Relaxed crystal structures

TiS3 (P21/m), relaxed in rev-vdW-DF2:
{"group": "P2_1/m", "cell": {"a": 4.973, "b": 3.393, "c": 8.79, "beta": 97.21}, "sites": [["Ti", "2e", 0.2162, 0.25, 0.3465], ["S", "2e", 0.0313, 0.25, 0.823], ["S", "2e", 0.6183, 0.25, 0.8273], ["S", "2e", 0.7382, 0.25, 0.4491]]}
